Relaxed crystal structures

BaSnN2 (R-3m), relaxed in r2SCAN:
{"group": "R-3m", "cell": {"a": 3.466, "c": 18.358}, "sites": [["Ba", "3a", 0, 0, 0], ["Sn", "3b", 0, 0, 0.5], ["N", "6c", 0, 0, 0.2298]]}
